Relaxed surfaces of N2OSMn2Li6 (R3m)

Miller indices refer to the conventional cell with roughly a = 3.6 Å, c = 33.3 Å. A slab's termination, or an adsorbate's site, needn't be the most stable one. Unless it was free, the lattice is the bulk crystal's, which may come from another functional.

A (0001) slab (6 Li, 2 Mn, 2 N, 1 O and 1 S atoms), relaxed in r2SCAN with the first 5 atoms held:
12
Lattice="3.602 0 0 -1.801 3.1195 0 0 0 24.4267" pbc="T T F"
N 1.801 1.04 10.612
Li 0 0 11.472
Li 1.801 1.04 12.68
O 0 0 13.339
Li 0 2.08 13.882
Li 0 0 7.09
N 0 2.08 7.993
Mn 1.801 1.04 8.57
Mn 0 2.08 10.015
Li 0 0 15.296
S 0 2.08 16.302
Li 1.801 1.04 17.146

A (11-20) slab (36 Li, 12 Mn, 12 N, 6 O and 6 S atoms), relaxed in r2SCAN:
72
Lattice="6.2389 0 0 2.0796 11.5162 0 0 0 23.2851" pbc="T T F"
Li 6.799 10.898 6.341
S 6.356 8.422 6.636
Li 4.177 7.227 7.001
Li 2.237 9.556 7.077
Li 4.015 3.515 7.182
N 0.154 0.11 7.307
Mn 2.108 0.696 7.323
Mn 6.369 2.12 7.289
N 2.041 2.698 7.505
Li 2.231 4.791 7.464
Li 5.999 5.857 7.489
O 4.114 5.394 7.589
Li 5.345 9.489 8.562
Li 7.313 7.537 8.699
Mn 5.075 0.566 8.814
S 3.216 8.444 8.805
N 5.15 2.636 8.891
O 1.092 5.533 8.977
Li 3.125 10.775 9.031
N 3.049 0.092 9.064
Mn 3.105 2.131 9.145
Li 1.027 3.662 9.067
Li 4.871 4.616 9.127
Li 3.138 6.115 9.066
Mn 6.124 2.046 10.643
Li 6.293 6.065 10.591
S 6.245 8.423 10.628
N 6.181 0.036 10.733
Li 2.096 9.383 10.726
Li 6.13 10.729 10.673
Mn 1.98 0.672 10.844
N 1.99 2.717 10.839
Li 2.096 4.941 10.809
O 4.087 5.47 10.839
Li 4.156 7.465 10.783
Li 4.012 3.603 11.013
Li 0.892 3.603 12.273
Mn 5.099 0.672 12.441
N 5.109 2.717 12.446
O 7.206 5.47 12.446
Li 5.216 4.941 12.476
Li 7.275 7.465 12.502
N 3.062 0.036 12.552
Mn 3.004 2.046 12.642
Li 5.215 9.383 12.56
Li 3.011 10.729 12.612
Li 3.174 6.065 12.695
S 3.126 8.423 12.657
Mn 6.224 2.131 14.141
N 6.168 0.092 14.221
Li 4.146 3.662 14.218
Li 1.751 4.616 14.158
Li 6.257 6.115 14.219
O 4.212 5.533 14.308
Li 6.244 10.775 14.254
N 2.031 2.636 14.394
Mn 1.956 0.566 14.471
S 6.336 8.444 14.48
Li 4.193 7.537 14.586
Li 2.225 9.489 14.723
O 0.994 5.394 15.696
N 5.16 2.698 15.78
Li 5.35 4.791 15.821
Li 2.88 5.857 15.796
N 3.274 0.11 15.978
Mn 5.228 0.696 15.962
Mn 3.25 2.12 15.996
Li 0.895 3.515 16.103
Li 5.357 9.556 16.208
Li 7.297 7.227 16.284
S 3.236 8.422 16.649
Li 3.68 10.898 16.944

A (10-14) slab (24 Li, 8 Mn, 8 N, 4 O and 4 S atoms), relaxed in r2SCAN with the first 24 atoms held:
48
Lattice="3.602 0 0 0 12.2443 0 0 0 24.7036" pbc="T T F"
Mn 0 1.989 10.082
Li 1.801 4.867 10.148
Li 1.801 11.193 10.074
Li 0 7.682 10.237
N 0 0.077 10.772
N 1.801 2.921 10.851
O 0 5.839 10.902
S 1.801 8.97 10.877
Mn 1.801 1.011 11.54
Li 0 4.083 11.536
Li 0 10.258 11.517
Li 1.801 6.703 11.696
Li 0 0.009 13.008
Mn 1.801 3.048 13.016
Li 0 5.926 13.082
Li 1.801 8.741 13.171
N 1.801 1.136 13.706
N 0 3.98 13.785
O 1.801 6.899 13.836
S 0 10.029 13.811
Mn 0 2.071 14.474
Li 1.801 5.143 14.47
Li 1.801 11.318 14.451
Li 0 7.763 14.63
Li 0 10.269 7.029
Mn 1.801 0.985 7.303
Li 1.801 6.502 7.267
Li 0 3.866 7.414
S 0 7.893 7.626
N 0 1.888 7.989
N 1.801 11.341 7.951
O 1.801 4.837 8.181
Li 1.801 9.164 8.488
Mn 0 12.159 8.635
Li 1.801 3.073 8.699
Li 0 5.729 8.852
Li 1.801 0.985 15.933
Mn 0 4.144 15.906
Li 1.801 6.913 15.872
Li 0 9.906 16.168
N 0 2.21 16.592
N 1.801 4.982 16.564
O 0 7.903 16.589
S 1.801 11.151 17.056
Mn 1.801 3.116 17.258
Li 0 6.162 17.325
Li 1.801 8.709 17.325
Li 0 0.333 17.57

A (10-11) slab (24 Li, 8 Mn, 8 N, 4 O and 4 S atoms, net moment 0.2 μB), relaxed in r2SCAN with the first 18 atoms held:
48
Lattice="3.602 0 0 -1.801 11.563 0 0 0 26.2757" pbc="T T F"
Li 1.801 11.011 10.98
S 1.801 8.657 11.193
Li 1.801 6.256 11.41
Mn 1.801 2.386 11.759
N 1.801 0.362 11.942
Li 0 9.741 12.139
Li 0 5.153 12.553
N 0 3.093 12.739
Mn 0 1.071 12.922
Li 1.801 7.854 13.354
O 1.801 5.903 13.53
Li 1.801 4.043 13.698
Li 0 11.292 14.087
S 0 8.937 14.3
Li 0 6.537 14.517
Mn 0 2.667 14.866
N 0 0.642 15.049
Li 1.801 10.021 15.246
Li 1.801 7.332 7.072
Li 1.801 3.826 7.474
O 1.801 5.563 7.697
S 0 8.598 7.712
Li 0 10.936 7.682
Li 0 5.956 7.853
Mn 0 2.081 8.877
Li 1.801 9.475 8.941
N 0 0.138 9.092
Li 1.801 5.153 9.484
N 1.801 2.772 9.647
Mn 1.801 0.687 9.846
Li 0 7.57 10.076
Li 0 3.871 10.588
O 0 5.671 10.626
Li 1.801 5.484 15.493
N 1.801 3.339 15.788
Mn 1.801 1.338 16
O 0 6.256 16.389
Li 0 8.21 16.524
Li 0 4.484 16.792
Li 1.801 11.397 17.065
Li 1.801 6.764 17.412
S 1.801 9.185 17.718
Mn 1.801 3.036 17.91
N 1.801 0.911 18.057
N 0 3.388 18.471
Li 0 10.397 18.592
Mn 0 1.476 18.833
Li 0 4.719 19.732
